Relaxed structures from a DFT study of an adatom of Al on free-standing monolayer 2H-MoSe2

They can include metastable forms and reference structures, such as a clean host or a free molecule. Learned potentials proposed many of the starting structures, and made any amorphous part.

A slab (AlMo36Se72, charge +2, net moment 1 μB), relaxed in r2SCAN+rVV10:
109
Lattice="19.822 0 0 -9.911 17.1663 0 0 0 19" pbc="T T F"
Se 3.305 1.907 7.139
Se 6.605 1.911 7.102
Se 9.911 1.91 7.085
Se 13.217 1.91 7.102
Se 16.518 1.907 7.139
Se -1.656 4.748 7.13
Se 1.657 4.748 7.13
Se 4.958 4.764 7.102
Se 8.26 4.768 7.082
Se 11.562 4.768 7.082
Se 14.865 4.764 7.102
Se -3.305 7.623 7.092
Se 0.001 7.612 7.102
Se 3.306 7.624 7.092
Se 6.61 7.627 7.085
Se 9.911 7.628 7.082
Se 13.213 7.627 7.085
Se -4.96 10.491 7.092
Se -1.654 10.488 7.089
Se 1.655 10.488 7.089
Se 4.961 10.491 7.092
Se 8.264 10.49 7.102
Se 11.559 10.49 7.102
Se -6.626 13.357 7.129
Se -3.318 13.359 7.102
Se 0 13.354 7.089
Se 3.319 13.359 7.102
Se 6.627 13.357 7.13
Se 9.912 13.35 7.139
Se -4.97 16.226 7.13
Se -1.655 16.216 7.092
Se 1.656 16.216 7.092
Se 4.97 16.226 7.129
Se 0 1.891 7.201
Se -8.273 16.22 7.201
Se 8.273 16.22 7.201
Mo 9.911 0.004 8.747
Mo 8.265 2.866 8.748
Mo 11.558 2.866 8.748
Mo 6.615 5.724 8.748
Mo 9.911 5.722 8.741
Mo 13.208 5.723 8.748
Mo 4.96 8.58 8.747
Mo 8.262 8.575 8.748
Mo 11.561 8.575 8.748
Mo 14.863 8.58 8.747
Mo 0 11.443 8.745
Mo 3.325 0.027 8.821
Mo 6.619 0.006 8.765
Mo 13.204 0.005 8.765
Mo 16.497 0.027 8.821
Mo 1.687 2.865 8.821
Mo 4.971 2.869 8.779
Mo 14.852 2.869 8.779
Mo 18.136 2.865 8.821
Mo 0 5.713 8.778
Mo 3.315 5.728 8.766
Mo 16.508 5.728 8.765
Mo -1.654 8.58 8.751
Mo 1.655 8.58 8.751
Mo -3.307 11.442 8.751
Mo 3.307 11.442 8.751
Mo 6.608 11.431 8.765
Mo 9.912 11.427 8.779
Mo 13.215 11.431 8.765
Mo -4.962 14.309 8.778
Mo -1.652 14.308 8.75
Mo 1.653 14.308 8.751
Mo 4.963 14.309 8.778
Mo 8.273 14.273 8.821
Mo 11.55 14.272 8.821
Mo 0 -0.001 8.871
Se 6.637 1.915 10.423
Se 9.911 1.911 10.407
Se 13.185 1.915 10.423
Se -1.675 4.81 10.443
Se 1.675 4.81 10.443
Se 4.978 4.789 10.423
Se 8.268 4.773 10.406
Se 11.555 4.772 10.406
Se 14.845 4.789 10.423
Se -3.31 7.642 10.413
Se 0 7.641 10.416
Se 3.311 7.643 10.413
Se 6.611 7.627 10.407
Se 9.912 7.62 10.406
Se 13.212 7.627 10.407
Se -4.947 10.477 10.413
Se -1.649 10.491 10.406
Se 1.65 10.491 10.406
Se 4.948 10.477 10.413
Se 8.252 10.46 10.423
Se 11.571 10.46 10.423
Se -6.582 13.31 10.442
Se -3.293 13.345 10.416
Se 0 13.349 10.406
Se 3.294 13.345 10.416
Se 6.583 13.31 10.442
Se -4.907 16.211 10.442
Se -1.636 16.211 10.413
Se 1.637 16.211 10.413
Se 4.908 16.211 10.443
Se 3.358 1.938 10.47
Se 16.465 1.938 10.47
Se 0 2.003 10.499
Se 9.912 13.29 10.47
Se -8.175 16.164 10.499
Se 8.176 16.164 10.499
Al 0.001 -0.001 11.918

A slab (AlMo36Se72, net moment 1 μB), relaxed in r2SCAN+rVV10:
109
Lattice="19.822 0 0 -9.911 17.1663 0 0 0 19" pbc="T T F"
Se 3.307 1.908 6.945
Se 6.608 1.907 6.928
Se 9.911 1.908 6.919
Se 13.213 1.907 6.929
Se 16.514 1.908 6.946
Se -1.656 4.757 6.943
Se 1.655 4.758 6.942
Se 4.956 4.768 6.928
Se 8.259 4.768 6.917
Se 11.562 4.767 6.917
Se 14.865 4.767 6.929
Se -3.304 7.627 6.922
Se -0.001 7.622 6.929
Se 3.303 7.628 6.922
Se 6.608 7.628 6.919
Se 9.91 7.628 6.917
Se 13.212 7.628 6.919
Se -4.957 10.49 6.922
Se -1.654 10.489 6.921
Se 1.652 10.489 6.921
Se 4.956 10.491 6.923
Se 8.259 10.489 6.929
Se 11.561 10.489 6.929
Se 9.91 13.347 6.946
Se -6.619 13.353 6.943
Se -3.31 13.354 6.929
Se 0 13.352 6.921
Se 3.309 13.354 6.93
Se 6.617 13.353 6.944
Se -4.963 16.219 6.943
Se -1.653 16.212 6.922
Se 1.652 16.212 6.923
Se 4.962 16.22 6.944
Se 0 1.893 6.995
Se -8.271 16.218 6.996
Se 8.27 16.218 6.996
Mo 3.325 0.026 8.614
Mo 6.616 0 8.586
Mo 9.91 0.001 8.577
Mo 13.205 0 8.587
Mo 16.497 0.025 8.616
Mo 1.686 2.866 8.614
Mo 4.964 2.866 8.593
Mo 8.263 2.864 8.577
Mo 11.558 2.864 8.577
Mo 14.857 2.865 8.594
Mo 18.136 2.865 8.615
Mo -0.001 5.72 8.593
Mo 3.308 5.729 8.586
Mo 6.612 5.723 8.577
Mo 9.91 5.721 8.574
Mo 13.209 5.723 8.577
Mo 16.512 5.729 8.586
Mo -1.654 8.583 8.579
Mo 1.652 8.583 8.579
Mo 4.956 8.582 8.577
Mo 8.259 8.577 8.577
Mo 11.561 8.577 8.577
Mo 14.864 8.581 8.577
Mo -3.305 11.442 8.579
Mo -0.001 11.443 8.576
Mo 3.303 11.442 8.579
Mo 6.603 11.435 8.587
Mo 9.91 11.433 8.594
Mo 13.218 11.435 8.586
Mo -4.957 14.305 8.593
Mo -1.651 14.305 8.579
Mo 1.65 14.305 8.579
Mo 4.956 14.305 8.594
Mo 8.271 14.273 8.616
Mo 11.55 14.273 8.615
Mo -0.001 -0.001 8.666
Se 6.624 1.91 10.24
Se 9.91 1.909 10.233
Se 13.196 1.91 10.241
Se 4.967 4.781 10.24
Se 8.262 4.77 10.232
Se 11.558 4.77 10.233
Se 14.854 4.781 10.241
Se -3.307 7.637 10.237
Se -0.001 7.636 10.237
Se 3.306 7.637 10.237
Se 6.609 7.627 10.233
Se 9.91 7.624 10.233
Se 13.212 7.627 10.233
Se -4.95 10.483 10.237
Se -1.652 10.49 10.234
Se 1.65 10.49 10.234
Se 4.949 10.483 10.238
Se 8.253 10.472 10.241
Se 11.567 10.472 10.241
Se -3.298 13.347 10.237
Se -0.001 13.349 10.234
Se 3.296 13.346 10.238
Se -1.644 16.21 10.237
Se 1.642 16.21 10.238
Se 3.339 1.927 10.275
Se 16.482 1.927 10.276
Se 0 1.973 10.283
Se -1.667 4.791 10.251
Se 1.665 4.791 10.251
Se -6.595 13.327 10.252
Se 6.594 13.327 10.253
Se 9.911 13.31 10.276
Se -8.202 16.18 10.283
Se -4.929 16.212 10.251
Se 4.928 16.212 10.253
Se 8.203 16.18 10.287
Al 0.007 0.005 12.083

A slab (AlMo36Se72, charge +1), relaxed in r2SCAN+rVV10:
109
Lattice="19.822 0 0 -9.911 17.1663 0 0 0 19" pbc="T T F"
Se 3.304 1.907 6.919
Se 6.606 1.909 6.898
Se 9.911 1.908 6.889
Se 13.216 1.909 6.898
Se 16.519 1.907 6.919
Se -1.654 4.755 6.914
Se 1.655 4.755 6.913
Se 4.957 4.766 6.898
Se 8.26 4.768 6.887
Se 11.563 4.768 6.887
Se 14.866 4.766 6.898
Se -3.304 7.626 6.893
Se 0 7.619 6.899
Se 3.305 7.626 6.892
Se 6.609 7.628 6.888
Se 9.911 7.628 6.887
Se 13.214 7.628 6.889
Se -4.959 10.491 6.893
Se -1.653 10.489 6.891
Se 1.654 10.489 6.891
Se 4.959 10.491 6.893
Se 8.262 10.49 6.898
Se 11.56 10.49 6.898
Se -6.62 13.355 6.914
Se -3.313 13.356 6.899
Se 0 13.353 6.891
Se 3.313 13.356 6.899
Se 6.62 13.356 6.914
Se 9.911 13.351 6.919
Se -4.965 16.221 6.914
Se -1.654 16.215 6.892
Se 1.655 16.215 6.893
Se 4.966 16.221 6.914
Se 0 1.889 6.965
Se -8.275 16.221 6.965
Se 8.275 16.221 6.965
Mo 9.911 0.002 8.548
Mo 8.262 2.864 8.549
Mo 11.56 2.864 8.549
Mo 6.612 5.723 8.549
Mo 9.911 5.722 8.545
Mo 13.211 5.723 8.549
Mo 4.958 8.581 8.548
Mo 8.26 8.579 8.549
Mo 11.562 8.579 8.549
Mo 14.865 8.582 8.548
Mo 0 11.444 8.547
Mo 0 -0.001 8.644
Mo 3.317 0.019 8.589
Mo 6.613 0.003 8.558
Mo 13.21 0.003 8.559
Mo 16.506 0.019 8.589
Mo 1.676 2.862 8.589
Mo 4.964 2.866 8.566
Mo 14.858 2.866 8.566
Mo 18.147 2.862 8.589
Mo 0 5.715 8.566
Mo 3.31 5.724 8.558
Mo 16.513 5.725 8.559
Mo -1.653 8.581 8.55
Mo 1.654 8.581 8.55
Mo -3.306 11.443 8.55
Mo 3.306 11.443 8.55
Mo 6.608 11.437 8.559
Mo 9.911 11.434 8.566
Mo 13.214 11.437 8.559
Mo -4.961 14.308 8.566
Mo -1.652 14.307 8.55
Mo 1.653 14.307 8.55
Mo 4.961 14.308 8.566
Mo 8.27 14.284 8.589
Mo 11.553 14.284 8.589
Se 3.337 1.926 10.249
Se 6.624 1.912 10.216
Se 9.911 1.909 10.207
Se 13.199 1.912 10.216
Se 16.485 1.926 10.249
Se -1.665 4.789 10.228
Se 1.665 4.789 10.227
Se 4.968 4.779 10.216
Se 8.264 4.77 10.206
Se 11.559 4.771 10.206
Se 14.854 4.78 10.216
Se -3.307 7.636 10.21
Se 0 7.635 10.211
Se 3.308 7.636 10.21
Se 6.61 7.628 10.207
Se 9.911 7.624 10.206
Se 13.213 7.628 10.207
Se -4.951 10.483 10.21
Se -1.651 10.491 10.206
Se 1.651 10.491 10.206
Se 4.952 10.483 10.21
Se 8.256 10.473 10.216
Se 11.567 10.473 10.216
Se -6.595 13.329 10.228
Se -3.299 13.348 10.211
Se 3.299 13.348 10.211
Se 6.596 13.329 10.228
Se 9.911 13.313 10.249
Se 0 13.35 10.206
Se -4.93 16.213 10.227
Se -1.644 16.212 10.21
Se 1.644 16.212 10.21
Se 4.931 16.213 10.228
Se 0 1.966 10.266
Se -8.207 16.182 10.266
Se 8.208 16.182 10.266
Al 0 0 12.113

A slab (AlMo36Se72, charge +1), relaxed in r2SCAN+rVV10:
109
Lattice="19.822 0 0 -9.911 17.1663 0 0 0 19" pbc="T T F"
Se 3.303 1.91 6.844
Se 6.607 1.907 6.83
Se 9.912 1.907 6.831
Se 13.216 1.91 6.845
Se 1.654 4.766 6.845
Se 4.956 4.768 6.831
Se 8.259 4.768 6.825
Se 11.563 4.768 6.831
Se 14.864 4.766 6.845
Se -3.304 7.621 6.841
Se 0 7.621 6.841
Se 3.304 7.628 6.831
Se 6.608 7.629 6.825
Se 9.911 7.629 6.825
Se 13.214 7.629 6.83
Se -4.956 10.489 6.832
Se -1.651 10.487 6.834
Se 1.654 10.49 6.833
Se 4.956 10.491 6.831
Se 8.259 10.49 6.831
Se 11.562 10.49 6.83
Se 9.909 13.35 6.846
Se -6.613 13.355 6.84
Se -3.306 13.353 6.833
Se 0.005 13.353 6.834
Se 3.312 13.356 6.842
Se 6.611 13.351 6.846
Se -4.963 16.216 6.841
Se -1.651 16.214 6.832
Se 1.66 16.217 6.841
Se -0.001 1.905 6.884
Se 16.522 1.906 6.886
Se -1.652 4.753 6.864
Se -8.271 16.219 6.863
Se 4.97 16.22 6.865
Se 8.26 16.215 6.884
Mo 3.303 0.006 8.508
Mo 6.608 0.003 8.491
Mo 9.911 0.002 8.492
Mo 13.216 0.006 8.51
Mo -1.65 2.868 8.543
Mo 1.673 2.872 8.512
Mo 4.962 2.863 8.494
Mo 8.259 2.863 8.486
Mo 11.557 2.863 8.495
Mo 14.846 2.873 8.512
Mo 0.004 5.719 8.509
Mo 3.31 5.726 8.495
Mo 6.61 5.723 8.485
Mo 9.909 5.723 8.485
Mo 13.209 5.727 8.495
Mo 16.514 5.719 8.509
Mo -1.652 8.581 8.495
Mo 1.655 8.582 8.492
Mo 4.958 8.582 8.487
Mo 8.259 8.58 8.485
Mo 11.56 8.581 8.486
Mo 14.864 8.582 8.491
Mo -3.304 11.443 8.49
Mo 0.002 11.444 8.49
Mo 3.306 11.442 8.492
Mo 6.607 11.437 8.495
Mo 9.912 11.436 8.495
Mo 13.213 11.441 8.491
Mo -4.957 14.305 8.495
Mo -1.651 14.306 8.49
Mo 1.655 14.306 8.496
Mo 4.961 14.302 8.51
Mo 8.26 14.282 8.513
Mo 11.56 14.302 8.509
Mo -9.903 17.161 8.543
Mo 6.603 17.162 8.543
Se 6.616 1.909 10.149
Se 9.903 1.909 10.149
Se 4.966 4.774 10.149
Se 8.259 4.77 10.143
Se 11.553 4.774 10.149
Se 3.31 7.635 10.149
Se 6.61 7.627 10.144
Se 9.909 7.627 10.143
Se 13.208 7.635 10.149
Se -4.955 10.49 10.148
Se -1.651 10.492 10.149
Se 1.652 10.49 10.149
Se 4.954 10.482 10.149
Se 8.259 10.477 10.15
Se 11.565 10.481 10.149
Se -3.301 13.35 10.148
Se -0.001 13.351 10.149
Se -1.652 16.213 10.148
Se 0.028 1.921 10.19
Se 3.329 1.915 10.164
Se 13.19 1.915 10.165
Se 16.493 1.923 10.19
Se -1.652 4.792 10.18
Se 1.671 4.786 10.164
Se 14.847 4.787 10.165
Se -3.308 7.637 10.155
Se 0.004 7.637 10.155
Se -6.601 13.343 10.155
Se 3.3 13.344 10.156
Se 6.603 13.325 10.165
Se 9.918 13.325 10.164
Se -8.237 16.2 10.18
Se -4.947 16.212 10.154
Se 1.644 16.213 10.155
Se 4.936 16.201 10.181
Se 8.261 16.181 10.191
Al 18.164 0.959 12.175

A slab (AlMo36Se72, charge +1), relaxed in HSE06:
109
Lattice="19.6876 0 0 -9.8438 17.05 0 0 0 19" pbc="T T F"
Se 0 1.876 6.934
Se 3.282 1.894 6.889
Se 6.562 1.896 6.869
Se 9.844 1.895 6.861
Se 13.126 1.896 6.869
Se 16.406 1.895 6.89
Se -1.643 4.724 6.884
Se 1.643 4.724 6.884
Se 4.923 4.734 6.869
Se 8.204 4.736 6.859
Se 11.484 4.736 6.859
Se 14.765 4.734 6.869
Se -3.282 7.575 6.864
Se 0 7.568 6.87
Se 3.282 7.575 6.864
Se 6.564 7.577 6.86
Se 9.844 7.577 6.859
Se 13.124 7.577 6.861
Se -4.924 10.42 6.865
Se -1.642 10.418 6.864
Se 1.642 10.418 6.863
Se 4.925 10.42 6.864
Se 8.205 10.419 6.869
Se 11.482 10.419 6.869
Se -6.574 13.265 6.884
Se -3.29 13.266 6.87
Se 0 13.262 6.863
Se 3.29 13.266 6.87
Se 6.574 13.265 6.884
Se 9.844 13.26 6.889
Se -8.219 16.111 6.934
Se -4.931 16.111 6.884
Se -1.642 16.104 6.865
Se 1.643 16.104 6.865
Se 4.932 16.111 6.884
Se 8.219 16.111 6.934
Mo 6.568 0.003 8.523
Mo 9.844 0.002 8.513
Mo 13.12 0.003 8.523
Mo 4.93 2.846 8.53
Mo 8.206 2.844 8.514
Mo 11.482 2.844 8.514
Mo 14.758 2.846 8.53
Mo 0 5.677 8.53
Mo 3.287 5.686 8.523
Mo 6.567 5.684 8.513
Mo 9.844 5.683 8.51
Mo 13.121 5.684 8.514
Mo 16.401 5.686 8.523
Mo -1.642 8.523 8.515
Mo 1.642 8.523 8.515
Mo 4.924 8.524 8.513
Mo 8.204 8.521 8.513
Mo 11.484 8.521 8.514
Mo 14.764 8.524 8.513
Mo -3.283 11.366 8.515
Mo 0 11.366 8.513
Mo 3.283 11.366 8.515
Mo 6.563 11.36 8.523
Mo 9.844 11.357 8.53
Mo 13.125 11.36 8.523
Mo -4.927 14.211 8.53
Mo -1.641 14.21 8.515
Mo 1.641 14.21 8.515
Mo 4.927 14.211 8.53
Mo 0 0 8.605
Mo 3.294 0.018 8.552
Mo 16.394 0.018 8.552
Mo 1.663 2.843 8.552
Mo 18.025 2.843 8.552
Mo 8.213 14.188 8.552
Mo 11.475 14.188 8.552
Se 3.314 1.913 10.203
Se 6.579 1.899 10.173
Se 9.844 1.896 10.164
Se 13.109 1.899 10.173
Se 16.374 1.913 10.203
Se 0 1.951 10.218
Se 4.934 4.747 10.173
Se 8.208 4.738 10.164
Se 11.48 4.738 10.164
Se 14.753 4.747 10.173
Se -1.653 4.757 10.184
Se 1.654 4.757 10.184
Se -3.285 7.584 10.168
Se 0 7.583 10.169
Se 3.285 7.584 10.168
Se 6.565 7.576 10.164
Se 9.844 7.573 10.164
Se 13.123 7.577 10.164
Se -4.918 10.413 10.168
Se -1.64 10.42 10.164
Se 1.64 10.42 10.164
Se 4.918 10.413 10.168
Se 8.2 10.403 10.173
Se 11.488 10.403 10.173
Se -6.55 13.239 10.184
Se 6.551 13.239 10.184
Se 9.844 13.223 10.203
Se -3.276 13.258 10.169
Se 0 13.26 10.164
Se 3.277 13.258 10.169
Se -8.154 16.074 10.218
Se -4.897 16.103 10.184
Se -1.633 16.102 10.168
Se 1.633 16.102 10.168
Se 4.898 16.103 10.184
Se 8.154 16.074 10.218
Al 0 0.002 12.141

A slab (AlMo36Se72, net moment 1 μB), relaxed in HSE06:
109
Lattice="19.6876 0 0 -9.8438 17.05 0 0 0 19" pbc="T T F"
Se 0.001 1.895 6.927
Se 3.291 1.899 6.892
Se 6.566 1.894 6.882
Se 9.845 1.895 6.874
Se 13.123 1.894 6.882
Se 16.399 1.899 6.892
Se -1.644 4.733 6.891
Se 1.646 4.734 6.89
Se 4.924 4.739 6.882
Se 8.205 4.736 6.873
Se 11.485 4.736 6.873
Se 14.765 4.738 6.882
Se -3.28 7.58 6.876
Se 0.001 7.574 6.882
Se 3.282 7.58 6.876
Se 6.563 7.578 6.874
Se 9.845 7.577 6.873
Se 13.126 7.577 6.874
Se -4.919 10.419 6.876
Se -1.64 10.42 6.875
Se 1.641 10.42 6.875
Se 4.921 10.419 6.876
Se 8.202 10.417 6.882
Se 11.487 10.417 6.882
Se -6.567 13.259 6.89
Se -3.284 13.263 6.882
Se 0.001 13.261 6.875
Se 3.285 13.263 6.882
Se 6.568 13.259 6.891
Se 9.844 13.251 6.892
Se -8.202 16.103 6.929
Se -4.922 16.108 6.891
Se -1.639 16.102 6.876
Se 1.64 16.102 6.876
Se 4.923 16.108 6.89
Se 8.203 16.102 6.928
Mo 9.844 0 8.525
Mo 4.932 2.847 8.538
Mo 8.208 2.844 8.525
Mo 11.481 2.844 8.525
Mo 14.757 2.847 8.538
Mo -3.283 5.694 8.532
Mo 0.001 5.683 8.537
Mo 3.285 5.694 8.532
Mo 6.568 5.686 8.525
Mo 9.845 5.683 8.522
Mo 13.121 5.685 8.525
Mo -4.921 8.525 8.525
Mo -1.641 8.527 8.527
Mo 1.643 8.527 8.527
Mo 4.922 8.525 8.525
Mo 8.204 8.52 8.525
Mo 11.485 8.52 8.525
Mo -6.554 11.359 8.532
Mo -3.279 11.365 8.527
Mo 0.001 11.367 8.525
Mo 3.281 11.364 8.527
Mo 6.555 11.359 8.532
Mo 9.844 11.355 8.538
Mo -4.921 14.208 8.538
Mo -1.637 14.208 8.527
Mo 1.639 14.208 8.527
Mo 4.923 14.208 8.537
Mo -3.27 17.047 8.532
Mo 3.272 17.047 8.532
Mo -0.001 0.001 8.573
Mo 3.315 0.03 8.553
Mo 16.374 0.029 8.553
Mo 1.684 2.857 8.552
Mo 18.006 2.856 8.553
Mo 8.212 14.164 8.552
Mo 11.475 14.164 8.553
Se 0.001 1.942 10.206
Se 3.316 1.915 10.207
Se 6.579 1.896 10.179
Se 9.845 1.896 10.175
Se 13.111 1.896 10.179
Se 16.374 1.914 10.208
Se 4.932 4.749 10.179
Se 8.207 4.738 10.174
Se 11.482 4.738 10.174
Se 14.757 4.748 10.179
Se -1.652 4.757 10.189
Se 1.654 4.757 10.189
Se -3.282 7.587 10.179
Se 0.001 7.585 10.178
Se 3.284 7.587 10.179
Se 6.564 7.577 10.175
Se 9.845 7.574 10.174
Se 13.125 7.577 10.175
Se -4.915 10.413 10.179
Se -1.638 10.42 10.176
Se 1.64 10.42 10.176
Se 4.916 10.413 10.179
Se 8.198 10.405 10.179
Se 11.491 10.405 10.179
Se -6.55 13.24 10.19
Se 6.551 13.24 10.189
Se 9.844 13.221 10.208
Se -3.275 13.258 10.178
Se 0.001 13.259 10.176
Se 3.276 13.258 10.178
Se -8.162 16.079 10.206
Se -4.898 16.103 10.189
Se -1.631 16.1 10.179
Se 1.633 16.1 10.179
Se 4.899 16.103 10.19
Se 8.163 16.079 10.206
Al 0.001 -0.001 12.127

A slab (AlMo36Se72, charge -1, net moment 2 μB), relaxed in r2SCAN+rVV10:
109
Lattice="19.822 0 0 -9.911 17.1663 0 0 0 19" pbc="T T F"
Se 9.914 1.909 6.945
Se 16.515 1.939 6.949
Se 8.259 4.768 6.945
Se 11.565 4.77 6.944
Se -3.301 7.632 6.947
Se 3.303 7.627 6.949
Se 6.61 7.63 6.945
Se 9.914 7.629 6.944
Se 13.218 7.631 6.943
Se -4.951 10.491 6.947
Se -1.651 10.49 6.947
Se 1.652 10.489 6.947
Se 9.935 13.333 6.95
Se 0 13.352 6.947
Se -1.653 16.213 6.949
Se -0.009 1.887 7.022
Se 3.3 1.905 6.975
Se 6.606 1.907 6.954
Se 13.218 1.914 6.955
Se -1.654 4.765 6.969
Se 1.652 4.753 6.972
Se 4.955 4.766 6.955
Se 14.866 4.775 6.956
Se 0.002 7.625 6.953
Se 4.958 10.492 6.951
Se 8.267 10.489 6.954
Se 11.569 10.486 6.956
Se -6.611 13.351 6.968
Se -3.306 13.355 6.953
Se 3.306 13.352 6.951
Se 6.614 13.352 6.972
Se -8.282 16.214 7.022
Se -4.969 16.22 6.973
Se 1.656 16.213 6.952
Se 4.963 16.217 6.974
Se 8.248 16.205 7.046
Mo 3.311 0.023 8.642
Mo 6.615 0.003 8.611
Mo 9.909 0.004 8.602
Mo 13.208 0.011 8.611
Mo 16.47 0.1 8.637
Mo 1.675 2.856 8.642
Mo 4.964 2.865 8.619
Mo 8.264 2.86 8.602
Mo 11.562 2.866 8.602
Mo 14.866 2.873 8.619
Mo 18.133 2.874 8.64
Mo -3.306 5.737 8.611
Mo -0.003 5.728 8.618
Mo 3.31 5.727 8.611
Mo 6.61 5.725 8.602
Mo 9.913 5.722 8.599
Mo 13.211 5.731 8.602
Mo -4.953 8.584 8.602
Mo -1.65 8.583 8.604
Mo 1.652 8.583 8.604
Mo 4.958 8.578 8.602
Mo 8.263 8.578 8.602
Mo 11.569 8.574 8.602
Mo -6.595 11.434 8.611
Mo -3.302 11.445 8.604
Mo 0 11.444 8.602
Mo 3.297 11.447 8.604
Mo 6.613 11.431 8.61
Mo 9.921 11.437 8.619
Mo 8.316 14.211 8.637
Mo -4.953 14.299 8.618
Mo -1.651 14.305 8.604
Mo 1.652 14.297 8.604
Mo 4.941 14.293 8.62
Mo 11.556 14.266 8.64
Mo 0.002 0.003 8.695
Se 3.334 1.925 10.3
Se 6.623 1.91 10.265
Se 9.914 1.91 10.257
Se 13.201 1.917 10.266
Se -0.011 1.971 10.314
Se 16.487 1.957 10.324
Se -1.664 4.798 10.277
Se 1.662 4.788 10.275
Se 4.966 4.78 10.265
Se 8.263 4.77 10.255
Se 11.561 4.772 10.256
Se 14.856 4.788 10.264
Se -3.304 7.642 10.263
Se 0.002 7.64 10.264
Se 3.307 7.636 10.261
Se 6.611 7.629 10.257
Se 9.914 7.625 10.256
Se 13.217 7.631 10.259
Se -4.945 10.484 10.263
Se -1.649 10.492 10.258
Se 1.65 10.49 10.259
Se 4.952 10.484 10.258
Se 8.261 10.472 10.265
Se 11.575 10.471 10.264
Se -6.588 13.325 10.277
Se -3.294 13.347 10.264
Se -0.001 13.35 10.259
Se 3.292 13.344 10.268
Se 6.596 13.324 10.27
Se 9.936 13.299 10.322
Se -8.211 16.171 10.314
Se -4.933 16.211 10.275
Se -1.644 16.211 10.261
Se 1.646 16.212 10.258
Se 4.93 16.215 10.268
Se 8.18 16.166 10.296
Al 9.832 17.121 12.057

A slab (AlMo36Se72, charge -1), relaxed in r2SCAN+rVV10:
109
Lattice="19.822 0 0 -9.911 17.1663 0 0 0 19" pbc="T T F"
Se 9.911 1.907 6.944
Se 8.258 4.767 6.945
Se 11.562 4.767 6.943
Se -3.304 7.628 6.949
Se 6.608 7.628 6.944
Se 9.91 7.628 6.944
Se 13.213 7.628 6.944
Se -4.957 10.49 6.949
Se -1.653 10.489 6.948
Se 1.652 10.489 6.947
Se -0.001 13.351 6.948
Se -1.654 16.212 6.949
Se -0.002 1.891 7.032
Se 3.308 1.907 6.973
Se 6.607 1.908 6.956
Se 13.214 1.908 6.955
Se 16.514 1.909 6.972
Se -1.655 4.758 6.971
Se 1.653 4.754 6.974
Se 4.956 4.766 6.955
Se 14.864 4.767 6.956
Se 0 7.621 6.954
Se 3.303 7.626 6.95
Se 4.956 10.49 6.951
Se 8.26 10.488 6.955
Se 11.561 10.488 6.956
Se 9.913 13.345 6.973
Se -6.618 13.354 6.973
Se -3.31 13.354 6.954
Se 3.31 13.354 6.954
Se 6.618 13.354 6.974
Se -8.273 16.218 7.03
Se -4.965 16.219 6.974
Se 1.652 16.212 6.95
Se 4.962 16.219 6.971
Se 8.271 16.22 7.032
Mo 3.322 0.029 8.643
Mo 6.617 0.001 8.611
Mo 9.909 0.002 8.601
Mo 13.206 0.001 8.611
Mo 16.49 0.032 8.642
Mo 1.691 2.859 8.643
Mo 4.964 2.866 8.619
Mo 8.265 2.861 8.601
Mo 11.556 2.863 8.601
Mo 14.857 2.864 8.619
Mo 18.129 2.868 8.643
Mo -0.004 5.724 8.619
Mo 3.312 5.726 8.611
Mo 6.61 5.725 8.601
Mo 9.912 5.721 8.597
Mo 13.208 5.725 8.601
Mo 16.512 5.728 8.611
Mo -1.65 8.581 8.603
Mo 1.649 8.583 8.603
Mo 4.959 8.579 8.601
Mo 8.257 8.577 8.601
Mo 11.564 8.575 8.601
Mo 14.863 8.581 8.6
Mo -3.305 11.444 8.603
Mo 0 11.443 8.6
Mo 3.301 11.444 8.603
Mo 6.607 11.433 8.611
Mo 9.909 11.432 8.62
Mo 13.218 11.433 8.611
Mo -4.953 14.302 8.619
Mo -1.653 14.304 8.603
Mo 1.653 14.302 8.603
Mo 4.952 14.305 8.62
Mo 8.279 14.267 8.643
Mo 11.547 14.272 8.644
Mo -9.908 17.163 8.701
Se 3.343 1.928 10.304
Se 6.625 1.911 10.263
Se 9.911 1.908 10.256
Se 13.195 1.912 10.263
Se 16.479 1.929 10.303
Se -0.003 1.979 10.31
Se -1.668 4.794 10.276
Se 1.665 4.791 10.273
Se 4.968 4.781 10.264
Se 8.263 4.77 10.253
Se 11.558 4.77 10.254
Se 14.852 4.781 10.262
Se -3.307 7.638 10.258
Se 0 7.637 10.262
Se 3.306 7.637 10.258
Se 6.609 7.627 10.256
Se 9.91 7.623 10.253
Se 13.213 7.627 10.256
Se -4.949 10.482 10.259
Se -1.651 10.49 10.255
Se 1.65 10.49 10.256
Se 4.949 10.482 10.258
Se 8.254 10.47 10.265
Se 11.567 10.47 10.263
Se -6.592 13.325 10.275
Se -3.296 13.346 10.262
Se -0.001 13.349 10.255
Se 3.296 13.346 10.262
Se 6.593 13.326 10.274
Se 9.912 13.305 10.304
Se -8.196 16.174 10.314
Se -4.927 16.211 10.274
Se -1.643 16.209 10.259
Se 1.642 16.209 10.258
Se 4.925 16.211 10.276
Se 8.195 16.176 10.309
Al 19.817 0.004 12.057
